Relaxed structures: Fm-3m Pt(111) on Pm-3m YbIn(111)

4 cells of Pt(111) on 1 of YbIn(111), with [01-1] along [10-1]; the film is strained by −4.9% and −4.9% in the plane and +6.5% along its normal. The learned potential PET-MAD placed the film on the substrate, for up to three pairs of terminations. DFT then relaxed up to 6 Å on each side of the interface, with the rest of the substrate held and the rest of the film rigid, and the same atoms of each slab alone.

The interface (6 In, 24 Pt and 6 Yb atoms), relaxed in r2SCAN+rVV10:
36
Lattice="5.2905 0 0 -2.6452 4.5817 0 0 0 40.32" pbc="T T F"
Yb 5.285 0.003 7.085
In -0.001 3.061 8.212
Yb 2.644 1.528 9.305
In 0 0.003 10.387
Yb -0.001 3.054 11.548
In 2.645 1.527 12.663
Yb 0 0 13.743
In 0.01 3.048 15
Yb 2.651 1.523 15.775
In 5.287 0.004 16.965
Yb 0.011 3.039 18.571
In 2.656 1.511 18.855
Pt 2.638 4.547 19.623
Pt -1.294 2.267 21.083
Pt 1.329 2.281 21.087
Pt 0.002 4.55 21.079
Pt 1.394 0.775 23.44
Pt 4.052 0.767 23.408
Pt 0.073 3.066 23.444
Pt 2.723 3.08 23.404
Pt 1.912 4.164 25.84
Pt 0.592 1.87 25.884
Pt 3.24 1.877 25.893
Pt -0.732 4.167 25.881
Pt 1.096 0.691 28.313
Pt 3.741 0.691 28.313
Pt -0.227 2.982 28.313
Pt 2.419 2.982 28.313
Pt -0.221 1.45 30.724
Pt 2.424 1.45 30.724
Pt -1.544 3.741 30.724
Pt 1.101 3.741 30.724
Pt 1.099 2.211 33.192
Pt 3.744 2.211 33.192
Pt -0.224 4.502 33.192
Pt 2.421 4.502 33.192

The slab of Pm-3m YbIn(111) alone (6 In and 6 Yb atoms), relaxed in r2SCAN+rVV10:
12
Lattice="5.2905 0 0 -2.6452 4.5817 0 0 0 25.6" pbc="T T F"
Yb 5.285 0.003 6.8
In -0.001 3.061 7.927
Yb 2.644 1.528 9.02
In 0 0.003 10.101
Yb -0.001 3.054 11.262
In 2.645 1.527 12.377
Yb 0 0 13.457
In -0.013 3.062 14.486
Yb 2.631 1.535 15.608
In 5.266 0.014 16.954
Yb -0.012 3.062 17.799
In 2.636 1.533 18.734

The strained slab of Fm-3m Pt(111) alone (24 Pt atoms), relaxed in r2SCAN+rVV10:
24
Lattice="5.2905 0 0 -2.6452 4.5817 0 0 0 25.6" pbc="T T F"
Pt 0.913 2.024 6.734
Pt 3.558 2.024 6.735
Pt -0.41 4.315 6.734
Pt 2.236 4.315 6.735
Pt 1.297 0.729 9.177
Pt 3.942 0.729 9.177
Pt -0.026 3.019 9.177
Pt 2.62 3.019 9.177
Pt 0.556 1.831 11.595
Pt 3.202 1.831 11.595
Pt -0.766 4.122 11.595
Pt 1.879 4.122 11.595
Pt 1.092 0.616 14.023
Pt 3.738 0.616 14.023
Pt -0.23 2.907 14.023
Pt 2.415 2.907 14.023
Pt -0.225 1.376 16.434
Pt 2.42 1.376 16.434
Pt -1.547 3.667 16.434
Pt 1.098 3.667 16.434
Pt 1.095 2.137 18.902
Pt 3.74 2.137 18.902
Pt -0.228 4.428 18.902
Pt 2.418 4.428 18.902

The interface (6 In, 24 Pt and 6 Yb atoms), relaxed in r2SCAN+rVV10:
36
Lattice="5.2905 0 0 -2.6452 4.5817 0 0 0 40.32" pbc="T T F"
In 0.001 3.064 7.105
Yb 2.647 1.531 7.894
In 2.645 4.581 8.714
Yb 0 3.055 10.246
In 2.647 1.532 11.378
Yb 0 0 12.435
In 0 3.054 13.515
Yb 2.655 1.514 14.79
In -2.635 4.566 15.554
Yb 0.007 3.039 16.878
In 2.651 1.51 18.59
Yb 2.643 4.566 18.645
Pt -0.008 3.019 19.611
Pt 1.311 0.733 20.968
Pt 3.943 0.739 20.986
Pt 2.614 3.018 20.966
Pt 0.066 1.553 23.289
Pt -1.246 3.823 23.267
Pt 1.387 3.834 23.332
Pt 2.709 1.543 23.405
Pt -0.723 2.676 25.722
Pt 0.608 0.389 25.791
Pt 3.249 0.381 25.806
Pt 1.924 2.681 25.796
Pt -0.201 1.511 28.221
Pt 2.444 1.511 28.221
Pt -1.524 3.802 28.221
Pt 1.121 3.802 28.221
Pt 1.127 2.271 30.632
Pt 3.772 2.271 30.632
Pt -0.196 4.562 30.632
Pt 2.449 4.562 30.632
Pt 1.124 0.741 33.1
Pt 3.769 0.741 33.1
Pt -0.199 3.032 33.1
Pt 2.446 3.032 33.1

The slab of Pm-3m YbIn(111) alone (6 In and 6 Yb atoms), relaxed in r2SCAN+rVV10:
12
Lattice="5.2905 0 0 -2.6452 4.5817 0 0 0 25.6" pbc="T T F"
In 0.001 3.064 6.796
Yb 2.647 1.531 7.585
In 2.645 4.581 8.406
Yb 0 3.055 9.937
In 2.647 1.532 11.069
Yb 0 0 12.126
In 0 3.054 13.206
Yb 2.652 1.523 14.295
In -2.633 4.574 15.379
Yb 0.001 3.054 16.489
In 2.632 1.535 17.616
Yb 5.278 0.008 18.604
